Relaxed structures from a DFT study of the reaction MoO2Cl2 → MoO2Cl* + Cl* (dissociative adsorption) on bare GaN(10-10)

They can include metastable forms and reference structures, such as a clean host or a free molecule. Learned potentials proposed many of the starting structures, and made any amorphous part.

A slab (Cl2Ga48MoN48O2), relaxed in r2SCAN+rVV10 with the first 48 atoms held:
101
Lattice="10.8451 0 0 -4.9375 9.0948 0 0 0 25" pbc="T T F"
N 8.517 0.959 6
N 0.464 2.475 6
N 3.256 3.991 6
N 6.048 5.507 6
N -2.005 7.022 6
N 0.787 8.538 6
Ga 1.319 0.9 6.248
Ga 4.111 2.416 6.248
Ga 6.903 3.932 6.249
Ga -1.15 5.448 6.248
Ga 1.642 6.963 6.248
Ga 4.434 8.479 6.248
Ga 6.825 0.746 6.797
Ga -1.228 2.262 6.797
Ga 1.564 3.777 6.797
Ga 4.356 5.293 6.797
Ga -3.697 6.809 6.797
Ga -0.904 8.325 6.797
N 3.105 0.939 6.881
N 5.897 2.455 6.882
N -2.155 3.97 6.882
N 0.637 5.486 6.881
N 3.429 7.002 6.881
N -4.624 8.518 6.881
N 7.118 0.207 8.729
N -0.935 1.723 8.729
N 1.857 3.238 8.729
N 4.649 4.754 8.729
N -3.404 6.27 8.729
N -0.612 7.786 8.729
Ga -0.011 0.02 8.779
Ga 2.781 1.536 8.779
Ga 5.574 3.052 8.779
Ga -2.48 4.567 8.779
Ga 0.313 6.083 8.779
Ga 3.105 7.599 8.779
N 1.699 0.199 9.649
Ga 8.215 1.515 9.622
N 4.491 1.715 9.649
Ga 0.163 3.03 9.622
N 7.283 3.232 9.65
Ga 2.955 4.546 9.622
N -0.77 4.747 9.649
Ga 5.747 6.062 9.622
N 2.023 6.262 9.649
Ga -2.306 7.577 9.622
N 4.815 7.778 9.649
Ga 0.486 9.093 9.622
Ga 1.395 0.759 11.504
N 8.514 0.961 11.48
Ga 4.181 2.285 11.488
N 0.472 2.476 11.484
Ga 6.981 3.793 11.502
N 3.255 3.991 11.475
Ga -1.076 5.305 11.509
N 6.045 5.502 11.481
Ga 1.719 6.818 11.506
N -2.001 7.027 11.486
Ga 4.513 8.34 11.506
N 0.787 8.534 11.473
Ga -1.243 2.293 12.35
Ga -3.714 6.839 12.349
Ga 6.806 0.754 12.362
N 3.115 0.967 12.403
N 5.87 2.463 12.396
Ga 1.553 3.825 12.368
N 8.668 3.991 12.403
Ga 4.323 5.331 12.36
N 0.616 5.515 12.393
N 3.414 7.035 12.388
Ga -0.899 8.347 12.373
N -4.633 8.545 12.397
N 7.114 0.19 14.227
Ga 5.628 3.071 14.236
N 1.883 3.22 14.235
N 4.653 4.727 14.221
Ga 2.734 1.497 14.251
N 9.923 1.694 14.25
Ga 8.384 4.53 14.34
Ga 0.342 6.045 14.329
N 7.457 6.238 14.25
Ga 3.116 7.556 14.321
N -0.592 7.778 14.252
Ga 5.911 9.078 14.331
Ga 8.138 1.637 14.883
Ga 0.099 3.168 14.879
Ga 5.663 6.195 14.872
Ga -2.374 7.706 14.885
N 1.711 0.194 15.111
N 7.267 3.214 15.128
N -0.767 4.739 15.116
Ga 2.901 4.659 15.076
N 2.023 6.263 15.102
N 4.814 7.773 15.11
Ga 0.512 9.059 15.126
N 4.497 1.714 15.21
O 3.414 3.778 16.736
Mo 4.237 2.252 17.062
Cl 0.811 8.908 17.309
O 3.079 1.298 17.794
Cl 5.852 2.922 18.499

A slab (Cl2Ga48MoN48O2), relaxed in r2SCAN+rVV10 with the first 48 atoms held:
101
Lattice="10.8451 0 0 -4.9375 9.0948 0 0 0 25" pbc="T T F"
N 8.517 0.959 6
N 0.464 2.475 6
N 3.256 3.991 6
N 6.048 5.507 6
N -2.005 7.022 6
N 0.787 8.538 6
Ga 1.319 0.9 6.248
Ga 4.111 2.416 6.248
Ga 6.903 3.932 6.249
Ga -1.15 5.448 6.248
Ga 1.642 6.963 6.248
Ga 4.434 8.479 6.248
Ga 6.825 0.746 6.797
Ga -1.228 2.262 6.797
Ga 1.564 3.777 6.797
Ga 4.356 5.293 6.797
Ga -3.697 6.809 6.797
Ga -0.904 8.325 6.797
N 3.105 0.939 6.881
N 5.897 2.455 6.882
N -2.155 3.97 6.882
N 0.637 5.486 6.881
N 3.429 7.002 6.881
N -4.624 8.518 6.881
N 7.118 0.207 8.729
N -0.935 1.723 8.729
N 1.857 3.238 8.729
N 4.649 4.754 8.729
N -3.404 6.27 8.729
N -0.612 7.786 8.729
Ga -0.011 0.02 8.779
Ga 2.781 1.536 8.779
Ga 5.574 3.052 8.779
Ga -2.48 4.567 8.779
Ga 0.313 6.083 8.779
Ga 3.105 7.599 8.779
N 1.699 0.199 9.649
Ga 8.215 1.515 9.622
N 4.491 1.715 9.649
Ga 0.163 3.03 9.622
N 7.283 3.232 9.65
Ga 2.955 4.546 9.622
N -0.77 4.747 9.649
Ga 5.747 6.062 9.622
N 2.023 6.262 9.649
Ga -2.306 7.577 9.622
N 4.815 7.778 9.649
Ga 0.486 9.093 9.622
Ga 1.402 0.755 11.513
N 8.493 0.965 11.495
Ga 4.187 2.28 11.496
N 0.469 2.466 11.485
Ga 6.977 3.782 11.515
N 3.26 3.985 11.468
Ga -1.098 5.309 11.482
N 6.051 5.498 11.484
Ga 1.715 6.832 11.485
N -1.999 7.042 11.489
Ga 4.522 8.362 11.485
N 0.786 8.544 11.484
N 0.624 5.486 12.319
N 3.435 7.018 12.326
Ga 6.777 0.766 12.415
N 3.107 0.987 12.43
Ga 9.598 2.291 12.358
N 5.854 2.482 12.437
Ga 1.568 3.8 12.36
N 8.674 3.996 12.396
Ga 4.334 5.307 12.361
Ga -3.713 6.841 12.354
Ga -0.895 8.371 12.404
N -4.636 8.546 12.401
Ga 0.253 5.94 14.166
Ga 3.253 7.576 14.177
N -0.599 7.71 14.228
N 7.161 0.156 14.253
Ga 2.748 1.555 14.292
N 9.913 1.688 14.259
Ga 5.57 3.102 14.306
N 1.877 3.305 14.258
Ga 8.375 4.531 14.331
N 4.579 4.784 14.256
N -3.381 6.248 14.255
Ga -4.918 9.088 14.341
Ga 8.113 1.645 14.895
Ga 0.095 3.145 14.896
Ga 5.685 6.184 14.898
Ga -2.358 7.726 14.885
N 1.91 6.466 15.014
N 1.725 0.218 15.111
N 7.258 3.231 15.095
N -0.776 4.714 15.122
N 4.845 7.771 15.13
Ga 2.834 4.771 15.191
N 4.402 1.885 15.266
Ga 0.937 8.233 15.275
O 0.467 8.905 16.919
Mo 4.608 1.45 17.028
Cl 3.169 4.191 17.279
O 5.783 2.433 17.704
Cl 2.82 1.015 18.359

A slab (Cl2Ga48MoN48O2), relaxed in r2SCAN+rVV10 with the first 48 atoms held:
101
Lattice="10.8451 0 0 -4.9375 9.0948 0 0 0 25" pbc="T T F"
N 8.517 0.959 6
N 0.464 2.475 6
N 3.256 3.991 6
N 6.048 5.507 6
N -2.005 7.022 6
N 0.787 8.538 6
Ga 1.319 0.9 6.248
Ga 4.111 2.416 6.248
Ga 6.903 3.932 6.249
Ga -1.15 5.448 6.248
Ga 1.642 6.964 6.248
Ga 4.434 8.479 6.248
Ga 6.825 0.746 6.797
Ga -1.228 2.262 6.797
Ga 1.564 3.777 6.797
Ga 4.356 5.293 6.797
Ga -3.697 6.809 6.797
Ga -0.904 8.325 6.797
N 3.105 0.939 6.881
N 5.898 2.455 6.882
N -2.156 3.97 6.882
N 0.637 5.486 6.881
N 3.429 7.002 6.882
N -4.624 8.518 6.882
N 7.118 0.207 8.729
N -0.935 1.723 8.729
N 1.857 3.238 8.729
N 4.649 4.754 8.729
N -3.404 6.27 8.729
N -0.612 7.786 8.729
Ga -0.011 0.02 8.779
Ga 2.781 1.536 8.779
Ga 5.574 3.052 8.779
Ga -2.48 4.567 8.779
Ga 0.313 6.083 8.779
Ga 3.105 7.599 8.779
N 1.699 0.199 9.649
Ga 8.215 1.515 9.622
N 4.491 1.715 9.649
Ga 0.162 3.03 9.622
N 7.283 3.232 9.65
Ga 2.955 4.546 9.622
N -0.77 4.747 9.649
Ga 5.746 6.062 9.622
N 2.023 6.262 9.649
Ga -2.306 7.578 9.622
N 4.815 7.778 9.649
Ga 0.486 9.093 9.622
Ga 1.392 0.771 11.521
N 8.542 0.959 11.466
Ga 4.149 2.279 11.459
N 0.463 2.489 11.499
Ga 7.003 3.829 11.456
N 3.253 3.998 11.486
Ga -1.086 5.293 11.534
N 6.041 5.513 11.477
Ga 1.707 6.808 11.51
N -2.011 7.019 11.489
Ga 4.529 8.338 11.511
N 0.784 8.531 11.481
N 5.913 2.426 12.239
Ga 6.867 0.726 12.345
N 3.116 0.982 12.44
Ga 9.592 2.283 12.398
Ga 1.556 3.82 12.399
Ga 4.318 5.365 12.369
N 0.605 5.509 12.419
Ga 7.116 6.842 12.381
N 3.397 7.05 12.38
Ga -0.921 8.35 12.351
N -4.627 8.559 12.411
N 8.634 3.982 12.455
Ga 5.616 3.087 13.931
N 7.159 0.218 14.234
N 4.674 4.736 14.193
N 7.453 6.239 14.247
Ga 2.761 1.533 14.34
N 9.87 1.729 14.262
N 1.88 3.233 14.294
Ga 3.129 7.55 14.335
N -0.6 7.779 14.27
Ga 10.821 0.01 14.357
Ga 8.335 4.528 14.39
Ga 0.337 6.029 14.361
Ga 5.421 0.085 14.861
Ga 0.078 3.156 14.923
Ga -2.401 7.711 14.891
N 1.712 0.211 15.134
N 4.609 1.775 15.14
N -0.806 4.729 15.148
Ga 2.931 4.656 15.126
Ga 5.697 6.17 15.055
N 2.023 6.257 15.125
N 4.822 7.763 15.069
Ga 8.187 1.55 15.231
N 7.058 3.18 15.221
Mo 5.341 3.063 16.533
O 3.734 3.83 16.713
Cl 6.213 5.328 17.2
Cl 8.637 1.069 17.286
O 5.671 2.174 17.9

A slab (Cl2Ga48MoN48O2), relaxed in r2SCAN+rVV10 with the first 48 atoms held:
101
Lattice="10.8451 0 0 -4.9375 9.0948 0 0 0 25" pbc="T T F"
N 8.517 0.959 6
N 0.464 2.475 6
N 3.256 3.991 6
N 6.048 5.507 6
N -2.005 7.022 6
N 0.787 8.538 6
Ga 1.319 0.9 6.248
Ga 4.111 2.416 6.248
Ga 6.903 3.932 6.249
Ga -1.15 5.448 6.248
Ga 1.642 6.963 6.248
Ga 4.434 8.479 6.248
Ga 6.825 0.746 6.797
Ga -1.228 2.262 6.797
Ga 1.564 3.777 6.797
Ga 4.356 5.293 6.797
Ga -3.697 6.809 6.797
Ga -0.904 8.325 6.797
N 3.105 0.939 6.881
N 5.897 2.455 6.882
N -2.155 3.97 6.882
N 0.637 5.486 6.881
N 3.429 7.002 6.881
N -4.624 8.518 6.881
N 7.118 0.207 8.729
N -0.935 1.723 8.729
N 1.857 3.238 8.729
N 4.649 4.754 8.729
N -3.404 6.27 8.729
N -0.612 7.786 8.729
Ga -0.011 0.02 8.779
Ga 2.781 1.536 8.779
Ga 5.574 3.052 8.779
Ga -2.48 4.567 8.779
Ga 0.313 6.083 8.779
Ga 3.105 7.599 8.779
N 1.699 0.199 9.649
Ga 8.215 1.515 9.622
N 4.491 1.715 9.649
Ga 0.163 3.03 9.622
N 7.283 3.232 9.65
Ga 2.955 4.546 9.622
N -0.77 4.747 9.649
Ga 5.747 6.062 9.622
N 2.023 6.262 9.649
Ga -2.306 7.577 9.622
N 4.815 7.778 9.649
Ga 0.486 9.093 9.622
Ga 1.395 0.759 11.504
N 8.514 0.961 11.48
Ga 4.181 2.285 11.488
N 0.472 2.476 11.484
Ga 6.981 3.793 11.502
N 3.255 3.991 11.475
Ga -1.076 5.305 11.509
N 6.045 5.502 11.481
Ga 1.719 6.818 11.506
N -2.001 7.027 11.486
Ga 4.513 8.34 11.506
N 0.787 8.534 11.473
Ga -1.243 2.293 12.35
Ga -3.714 6.839 12.349
Ga 6.806 0.754 12.362
N 3.114 0.967 12.404
N 5.87 2.463 12.396
Ga 1.553 3.825 12.368
N 8.668 3.992 12.403
Ga 4.323 5.331 12.36
N 0.615 5.515 12.393
N 3.414 7.035 12.388
Ga -0.899 8.347 12.373
N -4.633 8.546 12.397
N 7.114 0.19 14.227
Ga 5.628 3.071 14.236
N 1.883 3.22 14.235
N 4.653 4.727 14.221
N 7.457 6.238 14.25
Ga 2.734 1.497 14.251
N 9.923 1.694 14.25
Ga 8.384 4.53 14.34
Ga 0.342 6.045 14.329
Ga 3.115 7.556 14.321
N -0.592 7.779 14.252
Ga 5.911 9.078 14.331
Ga 8.138 1.637 14.883
Ga 0.098 3.169 14.879
Ga 5.663 6.195 14.872
Ga -2.374 7.706 14.884
N 1.711 0.195 15.111
N 7.267 3.215 15.128
N -0.767 4.739 15.116
Ga 2.901 4.66 15.076
N 2.023 6.263 15.102
N 4.814 7.773 15.11
Ga 0.512 9.06 15.125
N 4.497 1.714 15.21
O 3.415 3.778 16.735
Mo 4.237 2.252 17.063
Cl 0.808 8.907 17.309
O 3.077 1.299 17.794
Cl 5.851 2.921 18.5

A slab (Cl2Ga48MoN48O2), relaxed in r2SCAN+rVV10 with the first 48 atoms held:
101
Lattice="10.8451 0 0 -4.9375 9.0948 0 0 0 25" pbc="T T F"
N 8.517 0.959 6
N 0.464 2.475 6
N 3.256 3.991 6
N 6.048 5.507 6
N -2.005 7.022 6
N 0.787 8.538 6
Ga 1.319 0.9 6.248
Ga 4.111 2.416 6.248
Ga 6.903 3.932 6.249
Ga -1.15 5.448 6.248
Ga 1.642 6.964 6.248
Ga 4.434 8.479 6.248
Ga 6.825 0.746 6.797
Ga -1.228 2.262 6.797
Ga 1.564 3.777 6.797
Ga 4.356 5.293 6.797
Ga -3.697 6.809 6.797
Ga -0.904 8.325 6.797
N 3.105 0.939 6.881
N 5.898 2.455 6.882
N -2.156 3.97 6.882
N 0.637 5.486 6.881
N 3.429 7.002 6.882
N -4.624 8.518 6.882
N 7.118 0.207 8.729
N -0.935 1.723 8.729
N 1.857 3.238 8.729
N 4.649 4.754 8.729
N -3.404 6.27 8.729
N -0.612 7.786 8.729
Ga -0.011 0.02 8.779
Ga 2.781 1.536 8.779
Ga 5.574 3.052 8.779
Ga -2.48 4.567 8.779
Ga 0.313 6.083 8.779
Ga 3.105 7.599 8.779
N 1.699 0.199 9.649
Ga 8.215 1.515 9.622
N 4.491 1.715 9.649
Ga 0.162 3.03 9.622
N 7.283 3.232 9.65
Ga 2.955 4.546 9.622
N -0.77 4.747 9.649
Ga 5.746 6.062 9.622
N 2.023 6.262 9.649
Ga -2.306 7.578 9.622
N 4.815 7.778 9.649
Ga 0.486 9.093 9.622
Ga 1.393 0.759 11.501
N 8.511 0.959 11.486
Ga 4.183 2.286 11.487
N 0.469 2.475 11.481
Ga 6.98 3.792 11.505
N 3.256 3.992 11.475
Ga -1.076 5.306 11.506
N 6.042 5.501 11.484
Ga 1.722 6.82 11.506
N -2.004 7.026 11.481
Ga 4.514 8.34 11.509
N 0.791 8.536 11.473
Ga -1.244 2.293 12.349
Ga 7.131 6.839 12.349
Ga 6.803 0.753 12.373
N 3.113 0.966 12.396
N 5.869 2.462 12.404
Ga 1.551 3.825 12.36
N 8.671 3.993 12.397
Ga 4.323 5.328 12.368
N 0.616 5.516 12.387
N 3.416 7.036 12.393
Ga -0.901 8.346 12.362
N -4.631 8.547 12.403
Ga 2.735 1.501 14.236
N -0.917 1.692 14.25
N 1.878 3.22 14.221
N 4.65 4.722 14.235
N -0.596 7.78 14.226
N 7.113 0.186 14.253
Ga 5.632 3.07 14.251
Ga -2.457 4.536 14.331
Ga 0.343 6.05 14.32
N -3.388 6.243 14.25
Ga 3.12 7.554 14.329
Ga -4.927 9.079 14.339
Ga 8.144 1.641 14.885
Ga 0.097 3.173 14.872
Ga 5.665 6.191 14.879
Ga -2.367 7.709 14.883
N 1.722 0.204 15.128
N 7.281 3.219 15.11
N -0.764 4.745 15.109
Ga 2.888 4.653 15.076
N 2.022 6.263 15.101
N 4.82 7.772 15.115
Ga 0.5 9.052 15.126
N 4.489 1.71 15.21
O 3.349 3.743 16.736
Mo 4.178 2.221 17.062
Cl 0.463 8.718 17.309
O 5.61 2.672 17.794
Cl 2.736 1.233 18.498
